Relaxed crystal structures

BiSnF5 (P4mm), relaxed in r2SCAN+rVV10:
{"group": "P4mm", "cell": {"a": 4.152, "c": 6.103}, "sites": [["Bi", "1a", 0, 0, 0], ["Sn", "1b", 0.5, 0.5, 0.4971], ["F", "1a", 0, 0, 0.6451], ["F", "2c", 0.5, 0, 0.3081], ["F", "2c", 0.5, 0, 0.8763]]}

BiSnF5 (P21/c), relaxed in r2SCAN+rVV10:
{"group": "P2_1/c", "cell": {"a": 13.346, "b": 4.831, "c": 6.482, "beta": 94.02}, "sites": [["Bi", "4e", 0.1315, 0.0315, 0.3815], ["Sn", "4e", 0.3841, 0.968, 0.7076], ["F", "4e", 0.1285, 0.6197, 0.5511], ["F", "4e", 0.0324, 0.3651, 0.1714], ["F", "4e", 0.2344, 0.3699, 0.2002], ["F", "4e", 0.2903, 0.6509, 0.8762], ["F", "4e", 0.3881, 0.349, 0.5114]]}

BiSnF5 (Pc), relaxed in r2SCAN+rVV10:
{"group": "Pc", "cell": {"a": 6.989, "b": 4.335, "c": 7.47, "beta": 108.9}, "sites": [["Bi", "2a", 0.25, 0.2796, 0.355], ["Sn", "2a", 0.7119, 1.1421, 0.8674], ["F", "2a", 0.2678, 0.7742, 0.2693], ["F", "2a", 0.1024, 0.2995, 0.057], ["F", "2a", 0.4864, 0.2279, 0.2133], ["F", "2a", 0.634, 0.7649, 1.0665], ["F", "2a", 0.9134, 0.8157, 0.8119]]}

BiSnF5 (Pc), no spin, relaxed in r2SCAN+rVV10:
{"group": "Pc", "cell": {"a": 7.065, "b": 4.953, "c": 6.223, "beta": 102.99}, "sites": [["Bi", "2a", 0.25, 0.7848, 0.355], ["Sn", "2a", 0.7705, 0.7296, 0.7876], ["F", "2a", 0.2588, 0.371, 0.5065], ["F", "2a", 0.0725, 0.0959, 0.1014], ["F", "2a", 0.4563, 0.1043, 0.2019], ["F", "2a", 0.6268, 0.4149, 0.9436], ["F", "2a", 0.9403, 0.3801, 0.7223]]}

BiSnF5 (P21/c), relaxed in r2SCAN+rVV10:
{"group": "P2_1/c", "cell": {"a": 12.357, "b": 6.263, "c": 5.403, "beta": 90.27}, "sites": [["Bi", "4e", 0.1366, 0.5114, 0.1789], ["Sn", "4e", 0.3818, 0.4932, 0.8002], ["F", "4e", 0.0261, 0.6959, -0.0869], ["F", "4e", 0.1626, 0.144, 0.322], ["F", "4e", 0.2343, 0.7479, -0.0345], ["F", "4e", 0.3195, 0.0857, 0.6662], ["F", "4e", 0.4835, 0.7007, 0.0323]]}

BiSnF5 (P21), relaxed in r2SCAN+rVV10:
{"group": "P2_1", "cell": {"a": 7.286, "b": 7.15, "c": 4.151, "beta": 92.48}, "sites": [["Bi", "2a", 0.3589, 0.25, 0.0021], ["Sn", "2a", 0.8303, 0.2996, 0.6049], ["F", "2a", 0.4798, 0.3212, 0.5064], ["F", "2a", 0.0606, 0.3581, 0.947], ["F", "2a", 0.6297, 0.061, -0.0178], ["F", "2a", 0.6927, 0.4056, 0.0105], ["F", "2a", 0.1935, 0.0993, 0.4639]]}

BiSnF5 (C2/m), relaxed in r2SCAN+rVV10:
{"group": "I2/m", "cell": {"a": 8.61, "b": 8.703, "c": 12.105, "beta": 92.85}, "sites": [["Bi", "8j", 0.2216, 0.2484, -0.0025], ["Sn", "4i", -0.0208, 0, 0.2603], ["Sn", "4i", 0.4656, 0, 0.1697], ["F", "4i", 0.2345, 0, 0.0863], ["F", "4i", 0.7969, 0, 0.1277], ["F", "8j", 0.0157, 0.2565, 0.1073], ["F", "4h", 0.5, 0.1386, 0], ["F", "4i", 0.2195, 0.5, 0.0348], ["F", "8j", 0.354, 0.2467, 0.161], ["F", "8j", 0.669, 0.3438, 0.1607]]}

SnF2 (Pbcn), no spin, relaxed in r2SCAN+rVV10:
{"group": "Pbcn", "cell": {"a": 7.295, "b": 5.08, "c": 5.319}, "sites": [["Sn", "4c", 0, 0.2393, 0.25], ["F", "8d", 0.3465, 0.4244, 0.4102]]}

BiSnF5 (P21/c), relaxed in r2SCAN+rVV10:
{"group": "P2_1/c", "cell": {"a": 26.882, "b": 4.839, "c": 6.466, "beta": 94.33}, "sites": [["Bi", "4e", 0.0656, 0.9646, 0.6584], ["Bi", "4e", 0.1965, 0.0317, 0.4239], ["Sn", "4e", 0.3221, 0.9674, 0.7517], ["Sn", "4e", 0.4393, 0.0284, 0.3381], ["F", "4e", 0.0658, 0.3787, 0.4877], ["F", "4e", 0.1153, 0.6385, 0.8686], ["F", "4e", 0.0155, 0.6412, 0.8388], ["F", "4e", 0.1951, 0.6203, 0.5932], ["F", "4e", 0.147, 0.3639, 0.2119], ["F", "4e", 0.2478, 0.3688, 0.2434], ["F", "4e", 0.2752, 0.6515, 0.9203], ["F", "4e", 0.3246, 0.3465, 0.5555], ["F", "4e", 0.4336, 0.6569, 0.5303], ["F", "4e", 0.4887, 0.3588, 0.161]]}

BiSnF5 (C2), relaxed in r2SCAN+rVV10:
{"group": "I2", "cell": {"a": 61.608, "b": 4.877, "c": 7.06, "beta": 82.62}, "sites": [["Sn", "2a", 0, 0.465, 0], ["Sn", "2b", 0.5, 0.4657, 0], ["Sn", "4c", 0.0431, 0.4585, 0.46], ["Sn", "4c", 0.0454, 0.974, -0.0395], ["Sn", "4c", 0.0853, 0.9702, 0.4122], ["Sn", "4c", 0.0931, 0.4603, -0.1175], ["Bi", "4c", 0.1365, -0.0814, 0.1361], ["Bi", "4c", 0.1528, 0.4449, 0.6051], ["Bi", "4c", 0.1869, 0.3559, 0.0676], ["Bi", "4c", 0.2074, 0.8573, 0.5447], ["Bi", "4c", 0.2397, -0.0671, 0.0107], ["F", "4c", 0.0139, 0.1351, 0.1431], ["F", "4c", 0.0144, 0.6319, 0.3309], ["F", "4c", 0.0291, 0.7903, 0.6285], ["F", "4c", 0.0309, 0.299, 0.8137], ["F", "4c", 0.0572, 0.807, 0.2951], ["F", "4c", 0.0591, 0.2973, 0.1018], ["F", "4c", 0.0731, 0.6359, 0.5837], ["F", "4c", 0.0755, 0.1289, 0.7683], ["F", "4c", 0.1059, 0.1483, 0.0427], ["F", "4c", 0.1022, 0.6591, 0.2485], ["F", "4c", 0.1182, 0.2957, 0.6599], ["F", "4c", 0.1374, 0.7825, 0.4613], ["F", "4c", 0.1354, 0.6964, 0.8627], ["F", "4c", 0.1531, 0.2149, 0.9232], ["F", "4c", 0.1494, 0.296, 0.2929], ["F", "4c", 0.1711, 0.7967, 0.0996], ["F", "4c", 0.1745, 0.0241, 0.5757], ["F", "4c", 0.1873, 0.5357, 0.3844], ["F", "4c", 0.1869, 0.5446, 0.768], ["F", "4c", 0.2063, 0.0475, 0.8576], ["F", "4c", 0.2068, 0.0416, 0.2405], ["F", "4c", 0.2201, 0.5154, 0.0321], ["F", "4c", 0.2264, 0.2733, 0.5266], ["F", "4c", 0.2413, 0.7476, 0.3187], ["F", "4c", 0.2414, 0.7505, 0.7002]]}

SnF2 (C2/c), no spin, relaxed in r2SCAN+rVV10:
{"group": "C2/c", "cell": {"a": 7.596, "b": 4.956, "c": 5.389, "beta": 98.8}, "sites": [["Sn", "4e", 0, 0.2433, 0.25], ["F", "8f", 0.1501, 0.0708, 0.6201]]}

BiSnF5 (Pbca), relaxed in r2SCAN+rVV10:
{"group": "Pbca", "cell": {"a": 27.093, "b": 4.836, "c": 6.487}, "sites": [["Bi", "8c", 0.0645, 0.0318, 0.3623], ["Sn", "8c", 0.1892, 0.9647, 0.6411], ["F", "8c", 0.0625, 0.6218, 0.533], ["F", "8c", 0.0162, 0.3675, 0.1669], ["F", "8c", 0.1162, 0.3627, 0.1606], ["F", "8c", 0.1418, 0.6575, 0.8362], ["F", "8c", 0.1935, 0.331, 0.4397]]}

BiSnF5 (Cc), relaxed in r2SCAN+rVV10:
{"group": "Ia", "cell": {"a": 6.618, "b": 11.668, "c": 5.478, "beta": 89.83}, "sites": [["Bi", "4a", 0.25, 0.1069, 0], ["Sn", "4a", 0.2363, 0.6332, -0.0239], ["F", "4a", -0.053, 0.4318, 0.2422], ["F", "4a", 0.7901, 0.539, 0.8832], ["F", "4a", 0.8354, 0.7384, 0.2006], ["F", "4a", -0.03, 0.3306, 0.7206], ["F", "4a", 0.0903, 0.9148, 0.0597]]}

BiSnF5 (P21), relaxed in r2SCAN+rVV10:
{"group": "P2_1", "cell": {"a": 5.86, "b": 4.089, "c": 9.73, "beta": 99.43}, "sites": [["Bi", "2a", 0.774, 0.25, 0.0964], ["Sn", "2a", 0.3095, 0.3638, 0.3641], ["F", "2a", -0.0239, 0.8803, 0.2163], ["F", "2a", 0.1674, 0.3763, 0.0648], ["F", "2a", 0.5162, 0.8583, 0.1019], ["F", "2a", 0.6262, 0.3492, 0.2998], ["F", "2a", 0.4522, 0.8603, 0.4275]]}

LaSnF5 (P21/m), no spin, relaxed in r2SCAN+rVV10:
{"group": "P2_1/m", "cell": {"a": 6.001, "b": 3.97, "c": 10.041, "beta": 100.83}, "sites": [["La", "2e", 0.2207, 0.25, 0.4032], ["Sn", "2e", 0.6794, 0.25, 0.143], ["F", "2e", 0.3688, 0.25, 0.1976], ["F", "2e", 0.4624, 0.25, 0.9284], ["F", "2e", 0.5155, 0.25, 0.5974], ["F", "2e", 0.8347, 0.25, 0.4396], ["F", "2e", 0.9671, 0.25, 0.7081]]}

BiSnF5 (Pmn21), relaxed in r2SCAN+rVV10:
{"group": "Pmn2_1", "cell": {"a": 8.022, "b": 14.203, "c": 7.27}, "sites": [["Bi", "2a", 0, 0.0873, 0], ["Bi", "2a", 0, 0.5929, 0.0325], ["Bi", "4b", 0.2437, 0.8345, 0.0166], ["Sn", "2a", 0, 0.4229, 0.5385], ["Sn", "2a", 0, 0.921, 0.5009], ["Sn", "4b", 0.2359, 0.6708, 0.502], ["F", "2a", 0, 0.0559, 0.6423], ["F", "2a", 0, 0.2343, 0.5079], ["F", "2a", 0, 0.3137, 0.0491], ["F", "2a", 0, 0.5349, 0.7341], ["F", "2a", 0, 0.5761, 0.3424], ["F", "2a", 0, 0.7582, 0.1592], ["F", "2a", 0, 0.8765, 0.8639], ["F", "2a", 0, 0.9563, 0.2042], ["F", "4b", 0.1736, 0.1446, 0.2226], ["F", "4b", 0.1918, 0.3638, 0.7247], ["F", "4b", 0.1969, 0.4788, 0.0383], ["F", "4b", 0.1887, 0.1837, 0.844], ["F", "4b", 0.1981, 0.694, 0.889], ["F", "4b", 0.2456, 0.996, 0.4525]]}
